Relaxed structures: P-3m1 CaZn2P2(10-11) on C2/m As2Te3(001)

1 cell of CaZn2P2(10-11) on 1 of As2Te3(001), with [1-210] along [010]; the film is strained by +0.4% and −3.9% in the plane and +1.2% along its normal. The learned potential PET-MAD placed the film on the substrate, for up to three pairs of terminations. DFT then relaxed up to 6 Å on each side of the interface, with the rest of the substrate held and the rest of the film rigid, and the same atoms of each slab alone.

The interface (12 As, 8 Ca, 16 P, 18 Te and 16 Zn atoms), relaxed in r2SCAN+rVV10:
70
Lattice="4.0217 0 0 -2.0108 7.3267 0 0 0 67.2" pbc="T T F"
As 2.025 6.978 6.935
Te 0.003 2.103 7.782
Te 0.014 5.908 8.372
As 2.007 1.299 9.751
Te 2.012 3.805 10.848
Te -0.002 0.297 11.504
As 0 2.824 12.6
Te 0 5.442 14.06
Te 2.011 1.92 14.531
As 2.011 4.353 15.558
As 0 0.545 16.812
Te 0 2.978 17.838
Te 0 6.782 18.31
As 2.011 2.074 19.769
Te 2.011 4.606 20.855
Te 0 1.101 21.505
As 0 3.634 22.59
Te 0 6.252 24.049
Te 2.011 2.729 24.521
As 2.011 5.162 25.547
As 0 1.354 26.801
Te 0 3.788 27.828
Te 2.011 0.265 28.299
As 2.011 2.883 29.759
Te 2.01 5.384 30.904
Te -0.007 1.889 31.48
As -0.01 4.374 32.615
Te 0.001 7.067 34.022
Te 2.003 3.498 34.553
As 1.999 5.963 35.47
Zn 2.013 0.37 37.309
P 0.002 1.488 37.667
Ca 2.014 3.503 37.867
P 0.001 5.511 38.143
Zn 2.011 6.597 38.985
Zn 0.004 1.859 40.071
P 2.015 2.972 40.792
Ca 0.002 5 41.059
P 2.01 7.037 41.335
Zn 2.01 0.828 42.027
Zn 2.013 3.354 43.202
P 0.002 4.476 43.928
Ca 2.012 6.504 44.175
P 2.01 1.207 44.423
Zn -0.001 2.329 45.148
Zn 0.002 4.87 46.327
P 2.013 5.991 47.053
Ca 2.012 0.693 47.3
P 0 2.722 47.548
Zn 2.01 3.844 48.273
Zn 2.013 6.385 49.452
P 2.013 0.18 50.178
Ca 0.001 2.208 50.425
P 2.01 4.237 50.672
Zn -0.001 5.359 51.398
Zn 2.013 0.574 52.577
P 0.002 1.695 53.303
Ca 2.012 3.724 53.549
P 0 5.753 53.797
Zn 2.01 6.875 54.523
Zn 0.002 2.089 55.701
P 2.011 3.198 56.384
Ca 0 5.231 56.659
P 2.01 7.267 56.924
Zn 2.01 1.069 57.656
Zn 2.011 3.686 58.725
P -0.002 4.742 59.569
Ca 2.009 6.719 59.783
P 2.01 1.411 60.089
Zn -0.001 2.56 60.28

The strained slab of P-3m1 CaZn2P2(10-11) alone (8 Ca, 16 P and 16 Zn atoms), relaxed in r2SCAN+rVV10:
40
Lattice="4.0217 0 0 -2.0108 7.3267 0 0 0 35.84" pbc="T T F"
Zn 2.01 0.37 6.511
P -0.001 1.527 6.686
Ca 2.009 3.52 7.001
P -0.004 5.509 7.199
Zn 2.008 6.555 8.045
Zn 0 1.87 9.115
P 2.011 2.985 9.858
Ca -0.002 5.018 10.123
P 2.006 7.061 10.384
Zn 2.006 0.837 11.09
Zn 2.01 3.37 12.261
P -0.001 4.491 12.987
Ca 2.009 6.519 13.234
P 2.007 1.222 13.482
Zn -0.004 2.344 14.207
Zn -0.001 4.885 15.386
P 2.01 6.007 16.112
Ca 2.009 0.708 16.359
P -0.003 2.737 16.607
Zn 2.006 3.859 17.332
Zn 2.01 6.4 18.511
P 2.01 0.195 19.237
Ca -0.002 2.223 19.483
P 2.007 4.253 19.731
Zn -0.004 5.375 20.457
Zn 2.01 0.589 21.636
P -0.001 1.711 22.362
Ca 2.009 3.739 22.608
P -0.003 5.768 22.856
Zn 2.006 6.89 23.581
Zn -0.001 2.104 24.76
P 2.008 3.213 25.443
Ca -0.003 5.246 25.718
P 2.007 7.283 25.983
Zn 2.007 1.084 26.715
Zn 2.008 3.701 27.784
P -0.005 4.757 28.628
Ca 2.006 6.734 28.842
P 2.007 1.426 29.148
Zn -0.004 2.575 29.339
